Relaxed structures: Pb3Cr on amorphous Al2O3

The learned potential PET-MAD made the oxide and the electrode by melting and quenching. DFT then relaxed the atoms toward forces of 0.1 eV/Å.

A periodic stack of oxide and electrode (Al58Cr12O87Pb35), relaxed in r2SCAN:
192
Lattice="10.5 0 0 0 10.5 0 0 0 28.2012" pbc="T T T"
O 5.939 3.906 0.249
Al 2.578 6.464 0.167
O 8.699 5.043 0.326
Al 0.049 1.045 0.372
Al 5.527 2.229 0.533
O 3.195 4.72 0.532
O 5.989 6.386 0.473
O 3.749 1.899 0.636
Al 3.263 0.167 0.803
O 1.433 10.404 0.798
O 0.81 6.492 0.884
Al 2.558 3.165 0.961
Al 0.809 8.42 1
Al 7.047 5.095 1.075
Al 5.386 8.032 1.11
O 9.498 8.719 1.217
Al 9.852 5.765 1.482
O 3.723 7.249 1.471
O 4.66 9.92 1.613
O 9.886 1.676 1.874
O 5.967 1.857 2.183
O 8.6 6.668 2.366
O 7.807 10.238 2.503
O 2.037 2.908 2.648
O 6.349 8.138 2.573
O 1.581 8.312 2.633
Al 6.03 0.102 2.652
O 7.114 4.581 2.744
O 10.442 4.618 2.664
Al 8.202 8.462 2.704
Al 0.257 2.9 2.847
Al 2.981 7.135 3.104
Al 8.951 0.923 3.338
Al 6.366 3.149 3.538
O 2.382 5.547 3.652
Al 7.791 5.958 3.845
O 7.617 1.923 4.043
O 4.614 3.464 4.051
Al 2.79 3.744 4.144
Al 0.757 8.876 4.065
O 10.144 2.064 4.236
O 9.875 9.969 4.185
Al 0.532 5.477 4.266
O 5.643 10.039 4.262
O 7.983 7.922 4.437
Al 5.845 8.133 4.377
O 3.944 7.883 4.451
O 6.131 6.317 4.598
O 9.219 5.401 4.777
O 0.604 7.254 4.816
O 1.951 9.78 4.963
O 1.145 3.973 5.097
O 6.82 3.824 5.356
O 3.076 2.285 5.551
Al 7.652 2.238 5.845
Al 0.122 2.671 5.806
Al 3.102 8.668 5.836
Al 4.736 2.998 5.865
Al 2.424 0.715 5.958
Al 5.629 10.395 5.997
Al 9.79 10.352 6.043
Al 6.098 5.314 6.056
Al 7.915 7.93 6.233
O 8.327 0.669 6.295
O 5.869 1.641 6.267
O 6.314 8.727 6.261
O 0.685 1.045 6.424
O 3.879 10.182 6.439
O 9.127 3.292 6.549
Al 9.026 5.093 6.529
O 4.721 4.521 6.718
Al 0.486 7.393 6.664
O 9.579 8.64 6.66
O 7.578 6.181 6.782
O 2.084 7.937 7.003
O 10.351 5.918 7.255
Pb 4.948 1.197 9.644
Pb 1.964 2.665 9.623
Pb 7.45 3.64 9.785
Pb 3.459 8.925 9.856
Pb 0.667 10.185 9.919
Pb 8.024 0.335 10.236
Pb 10.251 5.162 10.213
Pb 2.687 5.989 10.374
Pb 5.952 6.718 10.56
Pb 8.842 7.893 11.207
Pb 4.629 3.828 11.422
Pb 10 2.308 11.81
Pb 5.59 9.568 12.082
Pb 2.752 0.911 12.186
Pb 7.907 4.891 12.573
Pb 0.413 9.478 13.203
Pb 1.408 6.416 13.295
Cr 4.503 6.386 13.349
Pb 6.971 1.553 13.522
Cr 6.678 7.276 13.55
Cr 8.082 9.228 13.826
Cr 5.459 4.96 14.075
Cr 9.219 7.374 14.239
Pb 2.982 3.748 14.378
Pb 10.215 3.991 14.598
Cr 6.036 9.029 14.769
Cr 9.239 0.746 14.912
Cr 7.674 5.732 15.214
Pb 3.306 8.206 15.189
Pb 1.465 1.108 15.625
Cr 5.785 6.712 15.732
Pb 4.692 0.873 15.764
Cr 9.691 9.37 15.87
Cr 7.671 0.055 16.073
Cr 7.724 7.997 16.064
Pb 7.622 3.086 16.397
Pb 10.138 6.586 16.86
Pb 4.646 4.377 16.996
Pb 1.481 4.054 17.516
Pb 5.503 8.85 17.797
Pb 1.334 9.326 17.821
Pb 9.812 1.551 17.927
Pb 3.075 6.849 18.06
Pb 7.288 5.919 18.154
Pb 6.227 1.327 18.625
Pb 2.916 1.443 18.561
Pb 8.537 9.222 18.612
O 3.152 8.88 21.022
O 10.416 2.851 21.108
O 6.147 7.22 21.298
O 0.261 10.151 21.478
O 1.39 5.441 21.568
O 5.631 3.781 21.742
Al 4.504 8.041 21.71
Al 10.085 1.314 21.763
O 9.229 7.572 21.949
Al 1.811 9.443 21.942
Al 5.662 5.482 21.957
O 4.058 6.262 22.046
O 8.537 0.573 22.052
Al 0.538 3.967 22.234
Al 0.228 6.633 22.181
Al 7.487 7.355 22.446
Al 9.207 9.453 22.461
Al 2.901 5.117 22.743
O 1.334 7.882 22.753
O 6.385 1.133 23.021
O 4.878 9.237 22.998
O 2.008 3.55 23.074
Al 5.515 2.695 23.173
O 7.584 8.894 23.238
O 10.158 5.26 23.289
O 6.855 5.917 23.315
O 2.115 0.002 23.37
Al 8.062 1.619 23.613
O 10.017 1.791 23.578
Al 6.386 10.059 23.829
O 4.26 4.162 23.86
O 4.113 1.582 23.965
O 10.046 9.639 24.021
O 7.112 3.218 24.103
Al 3.809 10.232 24.083
O 2.652 6.011 24.317
Al 0.667 0.575 24.421
Al 2.939 2.788 24.389
Al 1.926 7.568 24.377
Al 6.942 4.847 24.761
Al 10.108 5.653 24.995
O 7.832 0.587 25.087
O 2.932 8.8 25.087
O 0.348 7.253 25.182
O 1.539 1.909 25.259
O 5.32 10.026 25.269
Al 3.85 5.19 25.39
O 8.448 5.35 25.591
Al 10.021 8.829 25.567
O 2.952 3.749 25.986
O 5.602 5.064 25.952
O 0.773 10.042 26.1
O 0.224 4.541 26.274
Al 1.356 3.179 26.451
O 8.82 8.34 26.643
Al 2.309 9.335 26.638
Al 7.924 1.274 26.685
O 8.693 2.752 26.884
Al 9.046 4.367 26.947
O 3.653 6.261 26.908
Al 5.47 10.129 26.982
O 3.711 10.133 27.369
O 6.251 1.187 27.468
Al 4.945 5.263 27.704
O 9.033 0.345 27.8
O 1.901 8.12 27.801
Al 8.371 9.181 28.045
O 1.131 2.55 28.121
O 6.479 9.042 28.058

A periodic stack of oxide and electrode (Al58Cr12O87Pb35), relaxed in r2SCAN:
192
Lattice="10.5 0 0 0 10.5 0 0 0 28.0424" pbc="T T T"
O 3.742 5.49 0.05
O 4.395 2.549 0.09
O 9.958 7.535 0.244
O 5.7 0.013 0.258
O 6.566 4.25 0.283
Al 5.589 8.8 0.437
Al 4.883 4.228 0.548
O 0.193 1.822 0.682
Al 0.39 3.582 0.891
O 7.29 8.299 0.866
Al 2.248 5.464 1.034
Al 5.491 1.461 1.106
O 0.285 9.725 1.212
O 4.149 8.532 1.373
Al 7.694 3.736 1.476
O 7.178 1.98 1.701
O 1.992 3.813 1.718
O 9.449 4.103 1.775
O 1.468 6.75 1.959
Al 0.08 8.011 1.962
Al 0.587 0.733 2.076
O 4.557 4.259 2.346
O 4.512 1.62 2.602
O 5.864 7.03 2.733
O 9.04 7.11 2.651
Al 7.439 7.912 2.683
O 2.091 1.192 2.829
Al 3.142 2.973 2.797
O 7.392 4.794 2.848
Al 7.884 0.859 2.886
Al 4.335 7.935 2.97
O 9.659 0.841 3.087
O 7.286 9.694 3.141
Al 5.743 5.311 3.195
Al 9.141 5.369 3.271
Al 3.566 0.458 3.541
O 3.446 6.615 3.747
O 0.693 8.352 3.726
Al 1.627 6.74 3.788
O 0.301 5.512 4.047
O 4.133 9.363 4.049
O 2.592 3.512 4.444
O 7.701 1.446 4.526
O 7.346 7.739 4.749
Al 9.653 0.984 4.891
O 5.782 5.35 4.927
Al 7.351 9.463 4.962
O 3.565 1.166 5.137
O 10.145 2.648 5.11
O 8.595 5.17 5.099
Al 10.476 8.937 5.293
O 8.973 9.906 5.38
O 0.758 0.092 5.51
Al 1.152 3.415 5.599
Al 7.237 6.246 5.643
Al 3.65 6.324 5.635
O 1.897 6.553 5.626
Al 3.643 2.901 5.837
Al 0.198 6.075 5.852
Al 4.501 9.331 5.941
O 6.111 10.313 5.932
Al 6.749 1.613 6.015
O 5.412 2.773 6.124
Al 9.047 3.731 6.107
O 4.674 7.625 6.13
O 9.988 7.576 6.227
Al 2.249 0.641 6.279
Al 5.622 4.509 6.542
O 3.859 4.707 6.468
O 0.136 4.5 6.638
O 2.109 2.385 6.711
O 7.981 2.583 6.829
O 3.183 9.868 6.968
O 6.911 5.467 7.176
Pb 9.608 8.479 9.185
Pb 5.208 1.289 9.432
Pb 1.74 6.586 9.421
Pb 3.224 9.428 9.542
Pb 7.392 3.658 9.669
Pb 6.394 8.521 10.074
Pb 0.76 0.587 10.372
Pb 0.113 3.77 10.364
Pb 4.9 5.539 10.396
Pb 8.121 0.613 10.534
Pb 3.153 3.004 11.01
Pb 8.539 6.277 11.234
Cr 1.843 5.422 12.02
Pb 0.536 8.066 12.069
Pb 6.335 3.076 12.543
Pb 3.815 7.525 12.635
Pb 5.526 10.482 12.55
Cr 0.377 5.039 13.042
Pb 2.325 0.498 13.123
Pb 9.866 2.078 13.419
Cr 4.016 4.742 13.396
Cr 1.956 3.393 13.673
Pb 6.588 6.124 13.737
Cr 4.123 2.688 14.107
Cr 2.301 5.848 14.538
Pb 8.993 9.771 15.017
Pb 10.066 6.743 15.306
Pb 5.888 8.886 15.344
Cr 1.616 1.984 15.494
Cr 5.651 3.986 15.519
Cr 4.32 6.277 15.495
Pb 2.331 8.753 15.487
Pb 8.373 3.727 15.624
Cr 0.688 3.768 15.729
Cr 3.097 4.068 15.747
Pb 4.563 1.465 16.561
Cr 4.661 4.822 17.131
Pb 9.873 1.442 17.306
Pb 7 6.36 17.264
Pb 2.056 6.171 17.502
Pb 10.077 8.568 17.941
Pb 7.189 10.041 17.947
Pb 2.297 10.376 18.111
Pb 6.726 2.944 18.151
Pb 4.491 7.908 18.21
Pb 2.175 3.094 18.278
Pb 9.72 5.075 18.287
O 3.107 7.783 20.962
O 8.765 3.099 21.148
O 1.534 5.089 21.146
O 4.965 10.334 21.097
Al 1.845 6.728 21.443
O 0.2 7.608 21.517
O 5.819 2.87 21.716
Al 7.401 3.843 21.742
Al 3.788 9.211 21.685
O 0.713 2.271 21.789
O 7.535 5.717 21.765
O 2.209 10.16 21.808
O 9.92 0.038 21.97
Al 5.887 0.996 21.96
Al 8.915 6.962 22.015
Al 0.65 9.299 22.027
Al 9.482 1.858 22.107
O 3.076 2.753 22.203
Al 1.529 3.771 22.181
O 7.605 0.908 22.306
O 8.015 8.379 22.28
Al 2.033 1.285 22.429
Al 4.52 3.621 22.651
O 4.68 5.415 22.718
Al 8.421 9.944 22.773
Al 6.41 5.715 23.176
O 2.158 6.714 23.271
O 4.215 8.638 23.386
O 5.153 0.766 23.592
O 7.109 4.091 23.581
O 9.521 6.428 23.614
Al 3.92 6.844 23.769
O 0.609 8.913 23.777
O 9.576 2.535 23.867
O 1.527 3.921 24.018
Al 0.644 7.178 24.035
O 1.431 1.001 24.084
O 5.925 6.827 24.399
O 4.471 3.381 24.468
O 8.9 10.199 24.484
Al 8.192 3.221 24.74
Al 4.611 9.849 24.778
Al 5.369 1.909 24.914
Al 0.712 2.465 24.901
Al 0.194 10.318 24.866
Al 2.95 4.168 25.119
Al 9.099 6.089 25.341
O 7.116 1.861 25.409
O 3.507 5.884 25.365
O 6.366 9.527 25.41
O 0.283 6.591 25.672
Al 6.479 7.781 25.73
Al 7.773 0.158 25.766
O 8.752 4.483 25.769
O 4.305 0.902 25.865
O 3.588 8.781 25.875
O 10.407 1.346 26.045
O 2.269 2.935 26.203
O 8.143 7.403 26.188
O 0.635 9.449 26.374
Al 3.778 6.91 26.847
Al 3.23 1.665 27.033
Al 2.284 9.239 26.96
O 5.433 7.538 27.135
O 8.696 10.129 27.226
Al 0.641 6.696 27.348
Al 0.101 0.335 27.531
O 2.202 7.497 27.498
O 2.247 0.365 27.658
Al 8.567 8.403 27.693
O 0.874 5.052 27.956

A periodic stack of oxide and electrode (Al58Cr12O87Pb35), relaxed in r2SCAN:
192
Lattice="10.5 0 0 0 10.5 0 0 0 28.9647" pbc="T T T"
O 7.865 10.075 0.015
Al 3.567 1.736 0.216
O 4.466 3.279 0.196
Al 9.127 5.815 0.438
Al 1.932 6.001 0.403
O 5.543 8.034 0.391
O 4.945 0.436 0.522
Al 4.288 9.311 0.648
Al 6.11 3.653 0.738
O 8.562 4.093 0.691
Al 9.568 10.076 0.792
O 0.275 5.594 0.946
Al 6.646 0.463 0.955
O 7.028 2.161 0.958
O 8.077 6.99 1.011
O 9.686 1.281 1.133
O 2.198 7.596 1.169
O 1.016 9.929 1.259
O 5.69 5.291 1.5
Al 6.473 6.924 1.546
Al 1.069 1.402 1.57
Al 8.693 2.62 1.793
O 2.897 1.749 2.001
O 2.446 5.051 1.956
O 9.373 9.156 2.3
O 3.913 9.343 2.378
O 0.268 3.007 2.46
Al 0.757 4.726 2.474
Al 4.141 5.127 2.474
O 6.68 10.129 2.575
Al 2.904 7.931 2.758
Al 0.498 9.52 2.977
O 4.165 6.762 3.194
O 6.786 7.536 3.227
O 7.897 2.624 3.329
Al 7.897 8.969 3.256
O 0.782 0.681 3.372
Al 3.594 2.407 3.494
O 4.541 3.85 3.507
Al 5.106 10.112 3.562
O 1.536 8.337 3.802
O 4.972 1.33 3.923
O 10.484 5.21 3.9
Al 0.568 2.245 4.101
Al 6.652 2.079 4.436
Al 5.407 7.33 4.389
O 2.155 2.966 4.503
O 8.865 9.272 4.721
O 5.016 8.934 4.799
O 7.268 0.762 5.356
O 10.001 1.828 5.419
O 2.28 6.106 5.409
Al 8.891 0.422 5.619
Al 10.151 5.423 5.568
O 5.756 6.097 5.571
Al 1.551 7.67 5.56
O 6.434 3.256 5.743
Al 2.3 4.389 5.747
O 10.36 7.163 5.953
O 8.508 5.125 6.129
Al 5.278 4.487 6.29
Al 9.157 8.404 6.281
O 0.637 4.144 6.44
O 3.707 3.989 6.627
O 1.791 9.055 6.551
Al 7.181 6.21 6.693
Al 7.715 3.698 6.93
O 7.719 7.78 6.929
O 9.68 9.979 6.946
Al 10.48 2.562 7.038
Al 0.902 10.173 7.517
O 1.12 1.398 7.63
O 6.496 4.855 7.64
O 8.89 2.746 7.71
Pb 4.933 9.223 8.354
Pb 3.846 1.72 8.59
Pb 9.476 6.212 9.841
Pb 7.583 8.852 10.071
Pb 0.41 9.093 10.179
Pb 8.466 1.421 10.584
Pb 4.791 7.013 10.662
Pb 5.834 3.395 10.761
Pb 1.925 5.928 10.927
Pb 2.692 2.34 11.279
Pb 5.118 0.213 11.393
Pb 10.25 3.554 11.76
Pb 7.394 5.969 12.091
Cr 4.168 4.81 12.557
Pb 0.505 0.242 12.747
Pb 3.066 8.739 12.687
Pb 10.322 7.45 13.133
Cr 2.07 4.216 13.234
Pb 7.765 9.551 13.158
Cr 4.465 2.943 13.499
Pb 7.326 2.235 13.587
Cr 5.008 6.495 13.729
Cr 2.243 6.28 13.925
Cr 6.261 4.711 14.562
Pb 9.179 4.598 14.682
Pb 4.925 0.16 14.985
Cr 3.761 4.784 15.035
Pb 2.186 2.241 15.216
Cr 3.869 7.635 15.332
Cr 1.292 5.123 15.455
Pb 7.153 7.566 15.55
Cr 5.126 3.155 15.672
Pb 9.434 0.575 16.037
Cr 5.064 5.92 16.398
Pb 1.907 9.335 16.437
Cr 2.57 6.548 16.569
Pb 7.296 4.407 17.437
Pb 10.137 6.493 17.449
Pb 6.736 1.381 17.624
Pb 10.279 3.131 17.731
Pb 2.988 4.068 17.78
Pb 4.985 8.545 17.978
Pb 3.649 1.054 18.126
Pb 8.254 9.001 18.237
Pb 0.46 0.012 18.997
Pb 2.021 7.69 19.177
Pb 4.948 5.788 19.35
O 8.9 5.969 20.617
Al 9.588 4.739 21.615
Al 9.589 7.275 21.556
O 0.228 8.577 21.582
O 10.476 3.187 21.815
O 2.828 4.433 22.178
O 0.188 5.926 22.334
O 8.474 0.861 22.394
O 8.242 8.136 22.448
Al 1.671 3.113 22.539
O 6.095 6.216 22.527
O 1.96 1.433 22.645
Al 4.461 5.278 22.553
O 8.262 4.018 22.671
Al 9.139 2.381 22.763
Al 0.977 8.883 23.084
Al 8.594 9.8 23.105
Al 1.729 5.766 23.215
O 3.396 6.522 23.245
Al 7.013 5.005 23.444
O 2.61 9.481 23.394
Al 6.805 7.639 23.495
O 5.483 4.108 23.693
Al 2.991 0.751 23.844
O 10.214 9.797 23.941
O 1.283 4.092 24.088
O 1.288 7.399 24.14
O 5.213 8.24 24.114
Al 3.424 8.045 24.171
O 7.302 9.478 24.303
O 3.457 2.434 24.484
O 9.512 2.398 24.501
O 7.581 6.306 24.629
O 4.23 0.093 24.979
Al 5.128 2.882 24.995
Al 5.734 9.671 25.052
O 6.611 1.992 25.352
Al 2.628 3.855 25.433
Al 10.369 3.708 25.463
O 10.083 5.489 25.567
Al 8.303 1.761 25.714
Al 10.378 9.787 25.676
O 2.339 5.661 25.775
Al 0.838 6.776 25.826
O 3.161 8.242 25.947
O 9.958 8.031 26.002
Al 8.678 6.644 26.085
O 1.357 0.062 26.246
O 4.282 3.874 26.235
O 8.907 0.134 26.333
O 1.304 3.027 26.355
O 8.967 3.06 26.75
Al 3.604 9.954 26.682
O 5.416 9.386 26.817
Al 3.191 6.714 26.959
O 7.595 7.903 27.007
O 4.999 6.451 27.093
Al 1.76 1.534 27.17
O 3.487 1.167 27.368
Al 8.544 9.293 27.514
Al 5.922 7.849 27.551
O 8.781 5.698 27.665
O 1.456 7.154 27.716
Al 4.694 4.635 27.756
Al 8.161 4.073 27.867
O 6.445 4.224 28.025
O 3.205 5.458 28.332
O 10.145 9.145 28.349
O 3.056 9.279 28.353
Al 1.404 8.697 28.827
O 1.656 1.805 28.891
